Relaxed structures from a DFT study of these cases:
- an O vacancy with added H near the interface of amorphous SiO2 on amorphous InGaZnO4 (model 2)
- an O vacancy near the interface of amorphous SiO2 on amorphous InGaZnO4 (model 2)

They can include metastable forms and reference structures, such as a clean host or a free molecule. Learned potentials proposed many of the starting structures, and made any amorphous part.

A periodic cell (Ga20In20O150Si35Zn20), relaxed in r2SCAN:
245
Lattice="11 0 0 0 11 0 0 0 26.7144" pbc="T T T"
In 0.11 9.152 0.124
O 3.502 9.166 0.142
In 8.623 6.235 0.208
Zn 9.088 1.232 0.264
O 7.06 1.6 0.261
Zn 10.636 3.709 0.59
O 6.697 7.146 0.815
O 6.963 9.75 0.85
O 9.828 10.613 1.021
Zn 2.687 7.636 1.248
O 9.774 7.819 1.244
Ga 2.621 10.641 1.157
Zn 6.153 0.478 1.552
Zn 2.294 2.684 1.742
O 3.969 6.306 1.682
O 4.306 0.078 1.848
O 9.52 2.501 1.76
O 1.491 9.271 1.823
O 0.963 4.185 1.991
O 9.016 5.346 2.086
O 1.663 0.952 2.175
In 8.525 9.285 2.31
Zn 10.593 0.824 2.476
Zn 10.71 6.57 2.455
In 5.706 6.741 2.637
In 7.943 3.426 2.749
O 3.606 3.424 2.857
O 1.511 6.914 2.909
O 6.56 1.888 3.222
In 2.866 5.317 3.209
O 7.504 7.686 3.477
Ga 4.541 10.262 3.512
O 8.928 10.897 3.547
O 6.734 5.083 3.64
Ga 1.627 8.642 3.665
O 3.529 8.759 3.721
O 6.366 10.206 3.723
In 0.105 3.704 3.856
Ga 8.468 6.024 3.883
Zn 4.767 2.412 3.978
O 0.153 1.706 4.24
Zn 1.911 0.884 4.311
O 9.14 4.123 4.436
O 4.441 6.295 4.443
O 10.081 6.759 4.417
O 3.859 0.657 4.514
Ga 7.331 0.667 4.505
O 0.91 10.072 4.628
O 1.604 4.701 5.088
Zn 6.886 8.693 5.143
Zn 10.086 0.158 5.161
Ga 5.72 5.157 5.347
Ga 3.704 7.744 5.489
O 8.628 1.414 5.648
O 4.576 3.636 5.569
O 1.781 7.823 5.551
O 5.03 9.046 5.965
Ga 2.785 3.638 6.149
O 6.655 6.76 6.13
O 8.304 9.617 6.106
O 6.188 0.975 6.215
In 0.249 6.361 6.155
O 2.345 1.822 6.284
O 7.028 4.249 6.429
In 4.295 0.101 6.533
In 9.047 3.295 6.462
Ga 1.071 9.511 6.481
O 10.964 0.004 6.946
O 3.977 6.696 7.053
O 9.536 5.347 7.172
Zn 7.882 0.426 7.311
Zn 6.149 2.704 7.281
O 2.68 9.901 7.271
Ga 0.887 1.507 7.435
Ga 7.715 5.822 7.353
O 10.895 3.049 7.46
Zn 5.567 7.776 7.506
O 10.859 8.335 7.46
Ga 9.04 8.86 7.583
O 2.832 4.12 7.912
O 8.041 2.291 8.149
O 1.074 6.11 8.22
Ga 2.977 5.957 8.383
O 8.174 7.445 8.397
O 4.421 0.627 8.597
Zn 0.01 4.526 8.717
O 8.377 10.154 8.795
Zn 3.347 2.504 8.879
O 5.412 3.055 9.028
O 1.668 1.429 9.105
O 7.176 5.263 9.098
O 5.406 8.755 9.076
Ga 0.662 7.819 9.244
In 3.521 9.722 9.182
O 2.58 7.751 9.577
Ga 8.595 2.714 9.831
O 4.156 5.741 9.838
Ga 8.708 6.183 9.835
Ga 5.644 4.638 9.943
O 0.527 9.58 10.04
Zn 9.862 10.569 10.006
O 9.941 1.505 10.204
O 9.477 4.394 10.186
O 10.328 7.072 10.267
In 7.062 8.952 10.273
In 5.268 1.319 10.447
Ga 0.681 1.981 10.527
O 3.682 2.628 10.864
O 1.021 3.799 10.859
O 7.354 2.165 11.126
Ga 3.68 7.08 11.135
O 3.499 10.605 11.079
O 7.875 7.123 11.211
O 6.12 10.605 11.349
O 8.766 9.738 11.527
Ga 2.725 3.902 11.661
O 5.872 4.723 11.79
In 1.576 10.101 11.765
Zn 10.561 4.678 11.921
O 5.282 7.832 11.891
O 0.889 1.078 12.11
O 2.945 5.677 12.242
In 9.648 7.937 12.265
O 2.7 8.263 12.305
In 7.712 0.418 12.393
Zn 6.882 3.366 12.7
In 4.436 9.64 12.729
In 6.661 6.407 12.78
O 10.742 6.282 12.901
Zn 1.442 7.03 13.141
O 0.293 9.035 13.339
O 2.584 3.391 13.444
O 6.209 1.768 13.506
O 10.328 3.467 13.646
O 8.036 4.723 13.588
O 2.429 10.479 13.837
O 9.001 0.729 13.887
In 0.93 2.086 13.88
O 8.125 7.569 13.866
In 3.457 5.062 14.239
O 5.557 10.401 14.265
O 5.249 6.21 14.459
Si 1.136 9.825 14.513
Si 9.149 4.081 14.597
Si 5.614 0.929 14.765
O 0.163 0.022 15.057
O 2.143 6.461 15.076
O 4.165 1.516 15.23
Si 9.527 10.963 15.168
Si 8.126 8.106 15.381
O 8.911 9.498 15.371
O 8.288 2.999 15.455
O 1.602 2.401 15.748
O 9.809 4.991 15.815
Si 5.277 7.182 15.781
O 3.994 8.166 15.799
O 1.425 8.883 15.8
O 6.579 8.096 15.889
O 6.593 1.099 16.073
Si 3.135 2.348 16.12
Si 2.462 7.691 16.079
O 3.81 3.935 16.173
O 9.194 0.757 16.536
Si 7.98 1.812 16.49
O 8.877 7.263 16.538
O 5.112 6.128 17.016
Si 9.261 5.817 17.086
Si 4.595 4.663 17.43
O 3.138 1.826 17.652
O 2.355 7.33 17.658
O 8.018 5.074 17.806
O 5.801 3.735 17.906
O 7.97 2.396 18.005
O 10.285 6.099 18.341
O 0.712 0.609 18.42
Si 7.315 3.778 18.46
O 3.579 4.785 18.662
Si 1.992 1.622 18.754
O 1.379 3.045 19.242
Si 2.414 7.815 19.187
O 2.869 9.345 19.374
O 9.854 9.531 19.418
Si 10.829 10.896 19.587
Si 10.815 6.396 19.809
O 0.933 7.531 19.819
O 2.85 0.942 19.961
O 7.369 3.862 20.074
O 3.418 6.949 20.089
Si 3.767 5.388 20.15
O 9.886 0.997 20.328
O 0.199 5.023 20.548
Si 2.51 10.464 20.501
Si 1.324 3.824 20.654
O 5.279 5.339 20.66
O 0.916 10.381 20.672
Si 9.278 8.941 20.827
O 9.648 7.189 20.912
O 2.726 4.541 21.051
O 7.692 8.965 21.144
Si 6.548 4.57 21.267
Si 9.376 0.587 21.818
O 0.993 2.723 21.766
O 7.753 0.527 21.861
O 7.548 5.703 21.89
O 3.152 10.218 21.928
O 9.819 9.973 21.977
O 5.986 3.496 22.307
Si 7.2 10.053 22.32
Si 8.896 6.376 22.391
O 5.625 9.909 22.371
O 4.621 1.255 22.836
O 9.996 1.545 22.939
Si 4.315 10.672 22.932
O 9.847 5.325 23.089
Si 0.422 2.294 23.207
O 8.833 7.65 23.303
Si 5.215 2.63 23.427
O 7.811 9.875 23.815
O 1.373 1.322 24.073
O 3.96 3.428 24.093
O 0.34 3.609 24.105
O 1.076 6.125 24.172
Si 10.836 5.1 24.386
O 3.91 10.185 24.404
Si 8.857 8.812 24.458
O 6.321 2.334 24.568
O 3.272 7.573 24.719
O 10.29 9.264 24.921
Si 2.16 6.54 25.319
Si 4.015 8.878 25.374
O 5.602 8.564 25.464
O 7.409 5.152 25.584
Si 1.268 1.421 25.713
Si 3.556 3.669 25.652
O 8.088 8.128 25.73
O 2.894 5.131 25.796
O 10.252 5.152 25.896
Si 6.421 2.814 26.111
O 10.845 2.005 26.208
O 2.463 2.535 26.212
O 1.599 10.963 26.303
O 7.606 3.917 26.397
O 4.927 3.372 26.511
O 1.371 7.273 26.517
Si 6.715 8.47 26.607
